Relaxed surfaces of TeAlGaO6 (P42nm)

Miller indices refer to the conventional cell with roughly a = 4.5 Å, c = 8.8 Å. A slab's termination, or an adsorbate's site, needn't be the most stable one. Unless it was free, the lattice is the bulk crystal's, which may come from another functional.

A (110) slab (8 Al, 8 Ga, 48 O and 8 Te atoms), relaxed in r2SCAN:
72
Lattice="6.3721 0 0 0 8.8541 0 0 0 26.3522" pbc="T T F"
O 0 3.025 7.002
O 0 5.896 7.084
O 0 8.782 7.067
Ga 0 1.436 8.008
Al 0 7.412 8.146
Te 0 4.429 8.224
O 2.009 1.502 8.291
O 4.363 1.502 8.291
O 2 4.378 8.262
O 4.372 4.378 8.262
O 1.975 7.405 8.252
O 4.397 7.405 8.252
Te 3.186 0.008 8.541
Ga 3.186 5.86 8.536
Al 3.186 2.989 8.582
O 0 5.916 9.53
O 0 3.013 9.567
O 0 8.804 9.603
O 3.186 2.98 10.385
O 3.186 5.925 10.422
O 3.186 8.816 10.394
Al 0 2.969 11.445
Ga 0 5.898 11.455
Te 0 8.853 11.489
O 1.225 1.498 11.557
O 5.147 1.498 11.557
O 1.263 4.392 11.559
O 5.11 4.392 11.559
O 1.28 7.405 11.578
O 5.092 7.405 11.578
Ga 3.186 1.478 11.724
Te 3.186 4.433 11.662
Al 3.186 7.384 11.691
O 3.186 2.999 12.92
O 3.186 5.91 12.863
O 3.186 8.817 12.895
O 0 2.999 13.433
O 0 5.91 13.49
O 0 8.817 13.457
Ga 0 1.478 14.629
Te 0 4.433 14.69
Al 0 7.384 14.661
O 1.961 1.498 14.795
O 4.411 1.498 14.795
O 1.923 4.392 14.793
O 4.449 4.392 14.793
O 1.906 7.405 14.774
O 4.466 7.405 14.774
Al 3.186 2.969 14.907
Ga 3.186 5.898 14.897
Te 3.186 8.853 14.863
O 0 5.925 15.93
O 0 2.98 15.968
O 0 8.816 15.958
O 3.186 8.804 16.749
O 3.186 3.013 16.785
O 3.186 5.916 16.823
Te 0 0.008 17.811
Al 0 2.989 17.77
Ga 0 5.86 17.816
O 1.177 1.502 18.061
O 5.195 1.502 18.061
O 1.186 4.378 18.09
Te 3.186 4.429 18.128
O 5.186 4.378 18.09
O 1.211 7.405 18.1
O 5.162 7.405 18.1
Al 3.186 7.412 18.206
Ga 3.186 1.436 18.344
O 3.186 3.025 19.35
O 3.186 5.896 19.269
O 3.186 8.782 19.285

A (101) slab (6 Al, 6 Ga, 36 O and 6 Te atoms), relaxed in r2SCAN with the first 18 atoms held:
54
Lattice="4.5058 0 0 0 9.9346 0 0 0 25.1851" pbc="T T F"
O 1.357 0.002 11.146
O 0.896 4.969 11.146
Ga 0 3.208 11.255
Ga 2.253 8.175 11.255
O 3.621 1.467 11.362
O 3.138 6.434 11.362
O 1.394 2.597 12.508
O 0.859 7.565 12.508
Te 2.253 0.881 12.598
Te 0 5.848 12.598
O 3.61 4.156 12.743
O 3.149 9.124 12.743
O 0.885 0.226 13.8
O 1.368 5.194 13.8
Al 2.253 3.525 13.944
Al 0 8.492 13.944
O 3.112 1.818 14.039
O 3.646 6.785 14.039
O 1.582 1.894 7.092
O 0.671 6.861 7.092
O 3.487 3.726 7.194
O 3.272 8.693 7.194
Ga 2.355 0.255 7.572
Ga 4.404 5.223 7.572
Te 2.32 2.939 8.504
O 1.344 4.607 8.538
Te 4.439 7.906 8.504
O 0.909 9.574 8.538
O 3.349 1.319 8.759
O 3.409 6.286 8.759
O 0.995 2.266 9.796
O 1.258 7.234 9.796
Al 0.059 0.613 9.962
O 3.164 3.897 9.971
Al 2.194 5.58 9.962
O 3.594 8.865 9.971
Ga 4.447 1.158 15.229
O 0.943 2.897 15.217
Ga 2.312 6.125 15.229
O 1.31 7.864 15.217
O 3.237 4.393 15.381
O 3.522 9.36 15.381
O 1.204 0.48 16.467
O 1.049 5.448 16.467
O 3.567 2.148 16.727
Te 0.07 3.789 16.712
O 3.191 7.116 16.727
Te 2.183 8.756 16.712
Al 2.174 1.5 17.569
Al 0.079 6.467 17.569
O 1.25 2.93 17.943
O 1.003 7.897 17.943
O 3.862 4.885 18.09
O 2.896 9.852 18.09

A (100) slab (6 Al, 6 Ga, 36 O and 6 Te atoms), relaxed in r2SCAN:
54
Lattice="4.5058 0 0 0 8.8541 0 0 0 27.3163" pbc="T T F"
O 0.601 4.335 7.007
O 0.71 7.467 6.982
O 0.728 1.453 7.074
Ga 0.196 5.838 7.89
Al 0.13 2.99 8.022
Te 0.095 0.007 8.067
O 3.55 1.486 8.797
O 3.531 4.382 8.842
O 3.513 7.437 8.794
O 1.332 2.961 9.421
O 1.372 5.942 9.427
O 1.359 8.815 9.452
Ga 2.304 1.478 10.306
Te 2.273 4.434 10.253
Al 2.289 7.388 10.276
O 3.147 5.929 11.113
O 3.197 8.812 11.139
O 3.184 2.99 11.169
O 0.924 4.397 11.645
O 0.9 1.487 11.686
O 0.941 7.417 11.653
Te 0.034 0.001 12.541
Al 0.029 2.971 12.524
Ga 0.028 5.896 12.519
O 3.667 1.49 13.383
O 3.646 4.394 13.4
O 3.632 7.415 13.423
O 1.379 2.988 13.893
O 1.414 5.917 13.933
O 1.393 8.821 13.916
Ga 2.281 1.469 14.797
Te 2.287 4.428 14.775
Al 2.282 7.398 14.792
O 3.153 5.914 15.63
O 3.194 2.99 15.663
O 3.177 8.824 15.672
O 0.931 7.417 16.148
O 0.894 1.502 16.203
O 0.944 4.385 16.178
Al 0.037 2.961 17.04
Ga 0.051 5.905 17.01
Te 0.02 0.007 17.064
O 3.625 1.515 17.89
O 3.612 4.388 17.864
O 3.585 7.388 17.895
O 1.26 3.01 18.522
O 1.297 5.913 18.519
O 1.278 8.809 18.474
Te 2.348 4.434 19.249
Al 2.383 7.417 19.294
Ga 2.449 1.411 19.427
O 2.981 5.88 20.242
O 2.963 3.04 20.334
O 2.854 8.762 20.31

A (201) slab (10 Al, 10 Ga, 60 O and 10 Te atoms), relaxed in r2SCAN with the first 37 atoms held:
90
Lattice="4.5058 0 0 0 18.2724 0 0 0 26.5087" pbc="T T F"
O 3.61 14.432 11.05
O 1.394 12.86 11.163
Al 0 0.654 11.269
O 3.138 6.659 11.386
O 0.896 5.182 11.497
Te 2.253 11.205 11.629
O 3.646 17.282 11.737
O 1.368 15.676 11.853
Ga 0 3.488 11.99
O 3.149 9.586 12.141
O 0.859 8.014 12.255
Al 2.253 14.081 12.361
O 3.621 1.813 12.477
O 1.357 0.337 12.588
Te 0 6.359 12.72
O 3.112 12.436 12.829
O 0.885 10.831 12.945
Ga 2.253 16.915 13.082
O 3.61 4.741 13.233
O 1.394 3.168 13.347
Al 0 9.235 13.452
O 3.138 15.24 13.569
O 0.896 13.763 13.68
Te 2.253 1.513 13.812
O 3.646 7.59 13.92
O 1.368 5.985 14.036
Ga 0 12.069 14.173
O 3.149 18.167 14.325
O 0.859 16.595 14.438
Al 2.253 4.389 14.544
O 3.621 10.394 14.661
O 1.357 8.917 14.772
Te 0 14.94 14.904
O 3.112 2.744 15.012
O 0.885 1.139 15.128
Ga 2.253 7.223 15.265
O 3.61 13.321 15.416
O 0.517 6.297 7.07
O 0.709 9.141 7.767
O 3.465 3.163 7.894
Ga 4.365 4.713 7.959
O 1.573 1.304 8.193
Te 0.052 7.548 8.425
O 0.574 11.935 8.431
O 3.395 6.036 8.878
O 1.344 4.33 8.987
O 3.286 16.543 9.05
Al 0.093 10.426 9.128
Ga 2.328 18.047 9.057
O 0.832 14.9 9.244
Te 2.288 2.63 9.336
O 3.494 8.759 9.453
O 1.284 7.101 9.747
Ga 0.225 13.177 9.684
O 3.315 1.123 9.956
O 0.892 17.719 10.142
Al 2.22 5.499 10.245
O 3.516 11.486 10.249
O 1.306 9.983 10.431
Te 4.481 16.012 10.479
O 3.157 3.895 10.558
O 0.967 2.283 10.748
Ga 2.263 8.361 10.954
O 1.316 11.781 15.597
Al 4.501 17.782 15.603
O 3.212 5.523 15.78
O 0.939 4.054 15.942
Te 2.215 10.139 16.079
O 3.601 16.203 16.098
Ga 4.493 2.402 16.257
O 1.277 14.574 16.263
O 3.18 8.469 16.442
O 1.016 6.789 16.612
Al 2.4 12.964 16.74
O 3.558 0.696 16.777
O 1.209 17.448 17.07
Te 0.03 5.247 17.217
O 3.053 11.313 17.25
Al 0.051 8.071 17.433
O 1.015 9.505 17.439
Ga 2.399 15.661 17.506
O 3.56 3.589 17.59
O 1.192 1.899 17.656
Te 2.299 0.339 18.101
O 2.816 14.032 18.078
O 3.837 6.612 18.318
Al 2.138 3.152 18.522
O 1.219 4.626 18.592
O 2.926 17.048 18.859
O 2.79 1.642 19.4
